Relaxed structures from a DFT study of an O vacancy near the interface of amorphous ZrO2 on amorphous Al2O3

They can include metastable forms and reference structures, such as a clean host or a free molecule. Learned potentials proposed many of the starting structures, and made any amorphous part.

A reaction's end (Al52H2O157Zr40), relaxed in r2SCAN:
251
Lattice="11 0 0 0 11 0 0 0 23.5601" pbc="T T T"
O 0.69 4.494 0.143
Al 3.273 7.123 0.1
Zr 0.011 6.547 0.173
Zr 4.61 2.228 0.42
Zr 1.1 9.456 0.376
O 9.592 3.082 0.523
O 7.054 7.229 0.516
O 2.303 0.136 0.573
O 3.723 5.395 0.558
Zr 8.115 1.77 0.811
O 10.076 8.27 1.056
Zr 8.021 8.89 1.073
Zr 4.473 9.965 1.057
O 1.641 7.552 1.296
O 4.371 7.76 1.427
O 8.592 10.912 1.407
O 7.443 4.968 1.59
O 0.837 1.921 1.666
O 6.303 9.798 1.774
Zr 5.369 5.768 1.862
O 4.335 1.04 1.99
O 5.006 3.637 1.992
O 10.223 5.844 2.118
Zr 0.013 3.788 2.16
O 0.74 9.828 2.38
O 6.965 1.587 2.576
O 3.324 9.844 2.74
Zr 2.079 0.579 2.767
O 1.639 4.295 3.06
Zr 10.674 8.055 3.051
O 8.503 8.933 3.123
Zr 3.01 7.902 3.292
Zr 8.318 5.342 3.394
O 3.965 6.113 3.363
O 6.665 6.695 3.369
Zr 7.449 10.771 3.458
Zr 5.199 2.343 3.575
O 9.522 3.596 3.584
O 1.279 7.066 3.915
O 3.313 1.56 4.12
O 9.103 0.722 4.194
O 6.979 3.902 4.196
O 9.428 6.964 4.388
O 0.997 0.741 4.477
O 6.065 9.567 4.463
Zr 2.706 4.949 4.596
O 4.439 3.859 4.675
Zr 7.485 7.938 4.875
Zr 8.403 2.493 5.024
O 10.94 8.968 4.958
O 6.525 1.429 5.141
O 3.466 8.333 5.236
Zr 10.436 10.827 5.536
O 1.846 3.392 5.672
O 7.589 5.963 5.659
O 8.497 9.664 5.653
Zr 5.889 4.734 5.925
Zr 2.363 1.408 5.983
O 1.635 5.911 6.127
Zr 10.936 7.158 6.066
Zr 4.822 9.485 6.158
O 4.184 0.449 6.32
O 10.076 1.958 6.277
O 10.244 5.182 6.304
O 4.216 5.892 6.293
O 7.761 3.46 6.708
O 6.532 8.31 6.666
O 1.344 10.857 6.792
O 4.928 3.3 7.17
Zr 0.797 4.157 7.251
Zr 5.831 1.454 7.418
O 1.145 8.094 7.438
Zr 8.544 5.266 7.535
Zr 2.986 6.931 7.5
O 7.851 0.806 7.634
Zr 7.868 9.687 7.595
O 9.979 10.446 7.588
O 9.41 7.342 7.652
O 6.482 5.366 7.902
O 5.878 10.384 7.907
O 1.596 2.334 7.952
O 3.768 8.794 7.965
Zr 9.61 1.63 8.262
O 10.066 3.767 8.448
O 1.617 5.526 8.537
Zr 0.8 9.863 8.471
O 4.078 1.059 8.956
Zr 5.179 4.301 8.986
O 6.25 2.464 9.161
O 4.108 6.211 9.201
O 0.04 0.734 9.537
O 8.495 9.329 9.524
Zr 4.362 10.091 9.527
O 8.619 5.612 9.57
O 3.348 3.621 9.701
Zr 2.281 1.778 9.816
O 2.242 10.476 9.819
Zr 9.529 7.454 9.956
O 8.962 2.195 10.11
O 5.851 8.515 10.085
O 0.222 8.636 10.083
Zr 2.31 5.291 10.447
Zr 9.63 4.091 10.642
O 0.915 3.76 10.702
O 5.894 10.988 10.68
O 2.428 7.268 10.821
Zr 5.608 1.934 11.033
O 5.777 4.06 10.982
Zr 4.57 7.334 11.038
O 10.592 6.085 11.174
Zr 7.34 9.654 11.193
H 4.002 5.467 11.372
O 3.763 9.216 11.423
Zr 10.21 0.859 11.462
O 3.702 1.685 11.505
O 8.458 7.867 11.608
Zr 1.622 8.975 11.697
O 1.288 1.457 11.795
O 8.249 0.353 11.943
O 10.167 2.733 12.239
O 8.288 4.515 12.182
O 6.172 6.592 12.215
Al 6.56 4.86 12.273
O 10.943 10.104 12.317
Al 0.856 3.229 12.419
H 2.667 5.6 12.647
O 6.455 2.111 12.893
Al 10.719 6.302 12.944
Al 2.721 1.274 12.95
Al 7.546 7.386 13.14
O 1.04 7.51 13.188
O 6.957 9.128 13.163
O 0.456 4.744 13.374
O 2.102 10.472 13.412
Al 8.107 1.366 13.507
O 2.186 2.95 13.586
O 9.042 6.39 13.751
O 4.205 0.676 13.866
O 9.809 0.763 13.872
Al 2.593 6.628 13.935
O 6.598 4.642 14.036
O 3.512 8.193 14.102
Al 0.29 10.681 14.081
Al 8.393 4.582 14.153
Al 5.609 1.563 14.376
Al 3.567 10.033 14.444
O 8.643 2.847 14.454
O 4.326 5.88 14.629
O 7.009 0.49 14.706
Al 6.829 9.72 14.835
Al 1.463 4.073 14.911
O 6.73 7.324 14.906
O 0.842 1.194 15.096
Al 10.196 2.118 15.129
Al 4.88 7.54 15.163
Al 5.363 4.64 15.287
O 1.881 5.811 15.359
O 5.15 9.499 15.409
O 10.783 9.642 15.417
O 5.201 2.845 15.536
O 10.811 3.774 15.637
O 8.192 9.172 15.821
O 8.397 5.204 15.979
O 3.006 10.755 15.974
Al 8.178 7.292 16.065
O 2.381 3.175 16.207
Al 2.164 1.316 16.253
O 9.951 7.07 16.405
O 9.59 1.199 16.512
Al 9.285 10.403 16.55
Al 10.201 5.173 16.662
Al 0.023 8.447 16.699
O 4.302 7.369 16.836
O 5.8 4.889 17.057
Al 2.187 6.231 17.076
Al 4.31 10.296 17.182
Al 5.452 2.423 17.308
O 5.226 0.752 17.399
O 1.594 7.917 17.363
O 7.199 2.842 17.533
Al 7.591 4.652 17.508
O 0.648 5.511 17.622
O 7.334 7.141 17.667
Al 8.454 1.64 17.752
O 10.303 9.68 17.831
O 7.972 10.958 17.811
O 2.425 1.519 17.965
Al 2.488 3.361 18
Al 5.592 7.617 17.986
O 9.51 4.356 18.136
O 3.141 5.173 18.134
O 5.522 9.346 18.187
O 2.956 10.056 18.417
O 4.361 3.153 18.594
Al 4.865 4.975 18.649
Al 2.102 8.65 18.897
Al 6.875 10.199 18.913
O 1.105 3.526 19.165
O 9.077 2.03 19.325
Al 0.08 5.032 19.276
O 7.541 5.097 19.257
O 5.285 6.587 19.361
Al 10.648 10.357 19.432
Al 2.64 0.483 19.471
Al 7.968 6.927 19.457
O 9.699 6.813 19.682
O 7.634 8.806 19.708
O 0.812 0.604 19.771
Al 8.744 3.812 19.776
O 0.639 8.964 19.849
O 1.075 6.209 20.224
O 3.007 7.896 20.179
O 6.65 0.396 20.276
Al 0.944 2.28 20.406
O 2.7 1.981 20.489
O 5.288 4.426 20.463
Al 3.925 3.199 20.592
Al 10.966 7.534 20.619
O 9.397 10.757 20.578
Al 8.21 1.253 20.717
O 10.179 4.211 20.756
O 3.701 10.611 20.781
O 7.763 3.012 21.045
Al 2.655 6.291 21.026
Al 5.677 6.068 21.185
O 7.237 6.924 21.195
O 2.935 4.509 21.364
Al 7.213 8.662 21.419
Al 3.927 8.852 21.396
Al 5.233 0.26 21.452
O 5.014 2.206 21.607
O 5.628 9.338 21.699
Al 6.325 3.447 21.853
O 4.288 6.938 21.948
O 0.401 2.396 22.109
O 0.034 8.063 22.317
Al 9.485 10.605 22.332
O 8.421 0.992 22.487
Al 10.302 3.839 22.561
O 6.33 5.053 22.612
O 8.364 9.266 22.606
O 1.926 6.344 22.688
O 9.382 5.496 22.95
Al 2.458 4.533 23.133
O 3.084 8.909 23.056
O 0.027 10.945 23.071
O 5.087 0.327 23.232
Al 1.236 1.515 23.493
O 6.554 2.683 23.504
O 2.725 2.76 23.45
Al 7.712 5.694 23.511

A reaction's end (Al52H2O157Zr40), relaxed in r2SCAN:
251
Lattice="11 0 0 0 11 0 0 0 23.5601" pbc="T T T"
O 0.691 4.495 0.139
Al 3.267 7.122 0.1
Zr 0.01 6.546 0.163
Zr 4.61 2.221 0.417
Zr 1.1 9.452 0.382
O 9.591 3.081 0.52
O 7.059 7.237 0.516
O 2.302 0.133 0.58
O 3.713 5.393 0.561
Zr 8.117 1.764 0.825
O 10.079 8.271 1.049
Zr 8.021 8.901 1.072
Zr 4.471 9.961 1.069
O 1.646 7.542 1.285
O 4.364 7.753 1.436
O 8.596 10.908 1.403
O 7.43 4.967 1.592
O 0.835 1.923 1.661
O 6.301 9.802 1.783
Zr 5.35 5.762 1.873
O 4.329 1.036 1.992
O 4.992 3.631 1.995
O 10.215 5.845 2.113
Zr 10.999 3.787 2.153
O 0.738 9.813 2.386
O 6.954 1.574 2.585
Zr 2.074 0.579 2.763
O 3.319 9.839 2.751
Zr 10.645 8.041 3.05
O 1.614 4.281 3.086
O 8.493 8.915 3.121
Zr 2.988 7.895 3.294
Zr 8.295 5.323 3.396
O 3.944 6.104 3.38
O 6.645 6.683 3.373
Zr 7.43 10.753 3.49
Zr 5.189 2.342 3.574
O 9.501 3.585 3.569
O 1.252 7.061 3.912
O 9.109 0.724 4.144
O 3.295 1.575 4.112
O 6.948 3.885 4.189
O 9.399 6.939 4.388
O 0.985 0.742 4.473
O 6.029 9.51 4.455
Zr 2.682 4.936 4.609
O 4.426 3.865 4.685
Zr 7.464 7.917 4.87
Zr 8.375 2.473 5.004
O 10.886 8.948 4.962
O 6.532 1.374 5.131
O 3.436 8.288 5.247
Zr 10.41 10.826 5.51
O 8.43 9.72 5.612
O 1.851 3.373 5.702
O 7.548 5.946 5.672
Zr 2.357 1.369 5.979
Zr 5.869 4.696 5.955
O 1.609 5.902 6.129
Zr 10.911 7.138 6.06
Zr 4.803 9.433 6.156
O 4.187 0.394 6.26
O 10.002 1.914 6.272
O 10.214 5.157 6.29
O 4.18 5.842 6.435
O 7.69 3.449 6.68
O 6.536 8.284 6.669
O 1.336 10.805 6.76
O 4.912 3.233 7.162
Zr 0.742 4.12 7.243
Zr 5.802 1.421 7.438
O 1.124 8.077 7.437
Zr 8.503 5.24 7.533
Zr 2.919 6.901 7.565
O 9.388 7.333 7.627
Zr 7.847 9.685 7.578
O 9.949 10.428 7.558
O 7.819 0.801 7.725
O 1.42 2.239 7.905
O 6.44 5.31 7.948
O 5.851 10.343 7.903
O 3.786 8.717 8.003
Zr 9.611 1.602 8.285
O 9.949 3.736 8.389
O 1.545 5.516 8.517
Zr 0.76 9.859 8.457
O 4.009 1.01 8.816
Zr 5.106 4.244 9.012
O 6.205 2.463 9.228
O 3.202 3.629 9.486
O 4.08 6.089 9.491
O 8.431 9.286 9.503
Zr 4.34 10.083 9.524
O 10.978 0.662 9.563
O 8.617 5.621 9.563
Zr 2.285 1.794 9.732
O 2.224 10.435 9.799
Zr 9.501 7.458 9.931
O 0.152 8.661 10.062
O 8.989 2.183 10.176
O 5.807 8.507 10.176
Zr 2.12 5.283 10.448
O 0.714 3.739 10.451
Zr 9.616 4.087 10.63
O 5.898 10.984 10.626
O 2.349 7.332 10.665
Zr 5.699 1.916 11.124
O 5.531 4.081 11.091
O 10.646 6.088 11.143
Zr 4.511 7.362 11.11
Zr 7.349 9.671 11.206
O 3.783 1.623 11.421
Zr 10.241 0.966 11.52
O 3.726 9.23 11.456
O 8.466 7.869 11.611
Zr 1.6 9.02 11.627
O 1.386 1.509 11.678
H 2.644 3.991 11.753
O 8.232 0.392 11.958
O 8.223 4.459 12.153
O 6.159 6.579 12.229
O 10.341 2.856 12.303
Al 1.112 3.307 12.267
Al 6.506 4.839 12.295
O 10.97 10.165 12.309
H 3.322 6.04 12.42
Al 2.788 1.249 12.892
Al 10.816 6.314 12.906
O 6.485 2.151 12.975
Al 7.563 7.365 13.126
O 1.138 7.527 13.133
O 0.859 4.887 13.213
O 6.975 9.124 13.169
O 2.125 10.518 13.415
Al 8.114 1.365 13.549
O 2.182 2.796 13.676
O 9.128 6.32 13.694
O 4.289 0.641 13.8
O 9.846 0.805 13.836
Al 2.677 6.66 13.902
Al 8.402 4.575 14.137
O 6.608 4.653 14.062
O 3.565 8.224 14.143
Al 0.326 10.707 14.094
Al 5.629 1.55 14.429
Al 3.601 10.052 14.439
O 8.648 2.851 14.462
O 7.038 0.479 14.737
O 4.359 5.885 14.662
Al 6.859 9.707 14.847
Al 1.54 4.079 14.864
O 6.778 7.332 14.904
Al 10.23 2.152 15.095
O 0.809 1.167 15.189
Al 4.917 7.551 15.193
Al 5.384 4.638 15.317
O 1.941 5.84 15.329
O 5.192 9.508 15.45
O 10.792 9.635 15.39
O 10.828 3.869 15.471
O 5.198 2.84 15.568
O 8.219 9.181 15.841
O 8.411 5.226 15.972
O 3.074 10.818 15.958
Al 8.197 7.308 16.094
O 2.374 3.21 16.225
Al 2.182 1.347 16.254
O 9.973 7.084 16.395
O 9.571 1.233 16.478
Al 10.225 5.191 16.62
Al 9.308 10.428 16.55
Al 0.047 8.462 16.686
O 4.333 7.375 16.858
O 5.825 4.895 17.074
Al 2.217 6.238 17.056
Al 4.348 10.311 17.184
Al 5.471 2.43 17.34
O 5.276 0.757 17.432
O 1.612 7.92 17.355
O 7.215 2.854 17.544
Al 7.623 4.658 17.507
O 0.676 5.5 17.585
O 7.349 7.155 17.682
Al 8.471 1.654 17.752
O 10.345 9.707 17.815
O 8.012 10.966 17.83
O 2.464 1.54 17.966
Al 2.504 3.383 18.009
Al 5.612 7.633 18.015
O 9.536 4.353 18.102
O 3.163 5.19 18.138
O 5.541 9.359 18.214
O 2.972 10.067 18.398
O 4.377 3.168 18.61
Al 4.886 4.987 18.659
Al 2.123 8.658 18.888
Al 6.902 10.211 18.924
O 1.119 3.536 19.165
O 9.096 2.043 19.327
Al 0.098 5.044 19.252
O 7.576 5.104 19.255
O 5.307 6.593 19.38
Al 10.668 10.369 19.428
Al 2.661 0.493 19.462
Al 7.989 6.93 19.467
O 9.724 6.817 19.664
O 7.657 8.81 19.718
O 0.833 0.616 19.759
Al 8.768 3.818 19.775
O 0.659 8.973 19.842
O 1.099 6.22 20.196
O 3.026 7.905 20.174
O 6.671 0.404 20.286
Al 0.962 2.288 20.404
O 2.716 1.987 20.492
O 5.314 4.429 20.47
Al 3.946 3.202 20.592
Al 10.988 7.54 20.607
O 9.42 10.77 20.579
Al 8.23 1.264 20.723
O 10.199 4.23 20.748
O 3.716 10.615 20.774
Al 2.67 6.296 21.017
O 7.791 3.025 21.057
Al 5.69 6.071 21.198
O 7.255 6.923 21.202
O 2.952 4.513 21.358
Al 7.225 8.662 21.424
Al 3.937 8.858 21.398
Al 5.247 0.26 21.453
O 5.031 2.206 21.608
O 5.639 9.339 21.698
Al 6.343 3.448 21.861
O 4.295 6.94 21.953
O 0.402 2.398 22.103
O 0.038 8.06 22.307
Al 9.493 10.61 22.333
O 8.431 0.996 22.493
Al 10.3 3.84 22.555
O 6.331 5.053 22.623
O 8.375 9.271 22.605
O 1.926 6.342 22.674
O 9.379 5.493 22.95
Al 2.458 4.532 23.124
O 3.089 8.91 23.057
O 0.036 10.946 23.072
O 5.081 0.32 23.233
O 2.727 2.757 23.442
Al 1.235 1.513 23.489
O 6.556 2.678 23.512
Al 7.712 5.7 23.519

A reaction's end (Al52H2O157Zr40), relaxed in r2SCAN:
251
Lattice="11 0 0 0 11 0 0 0 23.5601" pbc="T T T"
O 0.695 4.504 0.125
Al 3.256 7.136 0.123
Zr 0.007 6.557 0.17
Zr 4.615 2.225 0.426
Zr 1.095 9.462 0.388
O 9.607 3.084 0.506
O 7.057 7.237 0.513
O 2.306 0.133 0.59
O 3.712 5.408 0.564
Zr 8.131 1.773 0.833
O 10.081 8.295 1.042
Zr 8.012 8.912 1.088
Zr 4.465 9.966 1.096
O 1.65 7.552 1.298
O 8.612 10.908 1.362
O 4.359 7.767 1.454
O 7.438 4.952 1.581
O 0.849 1.923 1.667
O 6.298 9.819 1.804
Zr 5.36 5.76 1.872
O 4.315 1.032 1.996
O 4.993 3.64 1.992
Zr 0.006 3.792 2.136
O 10.222 5.858 2.108
O 0.738 9.834 2.387
O 6.994 1.589 2.597
Zr 2.093 0.584 2.776
O 3.322 9.834 2.802
O 1.642 4.279 3.049
Zr 10.632 8.069 3.044
O 8.491 8.923 3.135
Zr 2.99 7.89 3.342
Zr 8.316 5.328 3.386
O 3.948 6.119 3.389
O 6.65 6.665 3.374
O 9.517 3.563 3.54
Zr 7.406 10.762 3.531
Zr 5.224 2.328 3.567
O 1.238 7.08 3.942
O 9.147 0.7 4.144
O 3.351 1.531 4.153
O 6.971 3.857 4.185
O 9.404 6.946 4.381
O 1.025 0.742 4.5
O 6.012 9.491 4.498
Zr 2.699 4.901 4.584
O 4.442 3.861 4.668
Zr 7.453 7.897 4.879
Zr 8.409 2.461 4.98
O 10.9 8.97 4.962
O 6.576 1.342 5.16
O 3.456 8.217 5.356
Zr 10.44 10.835 5.494
O 8.431 9.715 5.638
O 1.814 3.356 5.668
O 7.575 5.926 5.676
Zr 5.903 4.645 5.921
Zr 2.406 1.397 5.996
Zr 10.913 7.126 6.001
O 1.605 5.88 6.112
Zr 4.838 9.428 6.205
O 10.05 1.941 6.272
O 10.208 5.146 6.294
O 4.222 0.404 6.38
O 4.175 5.735 6.476
O 7.669 3.415 6.694
O 6.552 8.28 6.721
O 1.416 10.832 6.807
O 4.842 3.185 7.17
Zr 0.769 4.145 7.222
Zr 5.87 1.422 7.406
Zr 2.927 6.919 7.444
O 1.095 8.089 7.406
Zr 8.505 5.237 7.521
Zr 7.91 9.641 7.596
O 10.021 10.421 7.558
O 7.873 0.768 7.72
O 9.363 7.358 7.657
O 1.546 2.3 7.961
O 6.436 5.322 7.95
O 3.755 8.743 8.017
O 5.897 10.343 7.984
Zr 9.652 1.576 8.247
O 10.019 3.734 8.427
Zr 0.838 9.837 8.434
O 1.493 5.601 8.572
Zr 5.065 4.255 8.911
O 4.131 1.036 9.078
O 6.242 2.508 9.194
O 3.916 6.182 9.403
O 0.048 0.661 9.566
O 8.642 5.622 9.569
O 8.572 9.34 9.556
Zr 4.373 10.004 9.559
O 3.209 3.655 9.687
Zr 2.22 1.704 9.813
Zr 9.577 7.438 9.879
O 2.265 10.484 9.894
O 9.004 2.143 10.12
O 0.416 8.431 10.116
O 5.904 8.497 10.181
Zr 2.118 5.199 10.414
O 0.881 3.592 10.634
Zr 9.612 4.057 10.592
O 5.766 10.908 10.907
Zr 5.516 1.895 10.976
O 5.558 4.215 10.979
Zr 4.743 7.097 11.037
O 10.739 5.97 11.07
O 3.531 8.723 11.161
Zr 7.382 9.636 11.207
Zr 10.172 0.892 11.467
O 3.618 1.753 11.512
O 8.569 7.855 11.605
Zr 1.515 9.058 11.718
O 1.244 1.389 11.829
O 8.222 0.375 11.941
O 3.132 6.118 12.043
O 8.284 4.436 12.117
O 6.316 6.52 12.223
O 10.168 2.77 12.282
Al 6.581 4.748 12.263
O 10.894 10.102 12.337
Al 0.873 3.155 12.399
O 6.433 2.181 12.829
Al 10.809 6.253 12.84
H 4.431 4.009 12.931
Al 2.704 1.229 12.952
O 1.109 7.489 13.034
Al 7.659 7.346 13.13
O 0.755 4.79 13.206
O 7.05 9.091 13.169
H 3.926 3.641 13.329
O 2.098 10.472 13.43
Al 8.085 1.403 13.478
O 2.141 2.847 13.627
O 9.166 6.283 13.677
O 4.223 0.658 13.815
Al 2.75 6.644 13.769
O 9.799 0.786 13.856
O 6.653 4.641 14.039
O 3.557 8.242 14.099
Al 0.269 10.71 14.106
Al 8.431 4.579 14.17
Al 5.597 1.606 14.319
O 8.619 2.844 14.462
Al 3.593 10.042 14.467
O 6.988 0.522 14.647
O 4.4 5.93 14.568
Al 6.862 9.754 14.809
Al 1.501 4.105 14.872
O 6.804 7.312 14.898
O 0.81 1.182 15.142
Al 10.186 2.138 15.109
O 1.976 5.849 15.237
Al 4.931 7.579 15.152
Al 5.399 4.664 15.263
O 5.198 9.512 15.403
O 10.781 9.641 15.41
O 5.198 2.862 15.517
O 10.794 3.861 15.475
O 8.195 9.219 15.836
O 8.419 5.224 15.974
O 3.043 10.797 15.972
Al 8.175 7.353 16.113
O 2.355 3.197 16.193
Al 2.16 1.337 16.259
O 9.947 7.108 16.403
O 9.58 1.233 16.505
Al 10.21 5.209 16.623
Al 9.291 10.434 16.574
Al 0.036 8.471 16.708
O 4.322 7.383 16.812
O 5.824 4.911 17.032
Al 2.242 6.263 16.989
Al 4.324 10.334 17.207
Al 5.466 2.442 17.29
O 1.614 7.933 17.342
O 5.259 0.772 17.406
O 7.211 2.862 17.513
Al 7.61 4.661 17.492
O 0.694 5.516 17.529
O 7.329 7.181 17.682
Al 8.455 1.66 17.76
O 10.328 9.714 17.833
O 7.987 10.977 17.828
O 2.456 1.544 17.958
Al 2.515 3.391 17.983
Al 5.585 7.64 17.996
O 9.558 4.37 18.108
O 3.169 5.194 18.068
O 5.526 9.368 18.201
O 2.957 10.076 18.411
O 4.379 3.177 18.569
Al 4.879 4.988 18.63
Al 2.115 8.659 18.892
Al 6.888 10.216 18.932
O 1.134 3.553 19.138
Al 0.115 5.056 19.221
O 7.575 5.112 19.231
O 9.086 2.057 19.323
O 5.282 6.593 19.353
Al 10.664 10.381 19.448
Al 2.651 0.505 19.474
Al 7.983 6.944 19.458
O 9.72 6.828 19.649
O 7.656 8.824 19.716
O 0.825 0.638 19.758
Al 8.776 3.838 19.773
O 0.653 8.98 19.842
O 1.107 6.236 20.171
O 3.026 7.92 20.176
O 6.663 0.421 20.282
Al 0.96 2.318 20.397
O 5.309 4.433 20.447
O 2.716 2.009 20.477
Al 3.946 3.217 20.599
Al 10.982 7.542 20.606
O 9.414 10.783 20.59
Al 8.227 1.277 20.726
O 10.222 4.231 20.733
O 3.707 10.631 20.782
Al 2.669 6.313 21.025
O 7.796 3.046 21.053
Al 5.679 6.072 21.188
O 7.24 6.928 21.178
O 2.951 4.528 21.356
Al 7.222 8.665 21.425
Al 3.934 8.867 21.408
Al 5.244 0.267 21.462
O 5.03 2.217 21.612
O 5.638 9.35 21.679
Al 6.349 3.449 21.869
O 4.295 6.949 21.947
O 0.414 2.407 22.1
O 0.032 8.061 22.301
Al 9.479 10.622 22.355
O 8.422 1.013 22.49
Al 10.311 3.849 22.548
O 6.332 5.059 22.61
O 8.366 9.273 22.608
O 1.925 6.358 22.675
O 9.379 5.497 22.94
Al 2.462 4.542 23.127
O 3.09 8.917 23.065
O 0.04 10.956 23.064
O 5.079 0.317 23.242
O 2.734 2.766 23.44
Al 1.24 1.517 23.493
O 6.562 2.678 23.514
Al 7.713 5.699 23.52
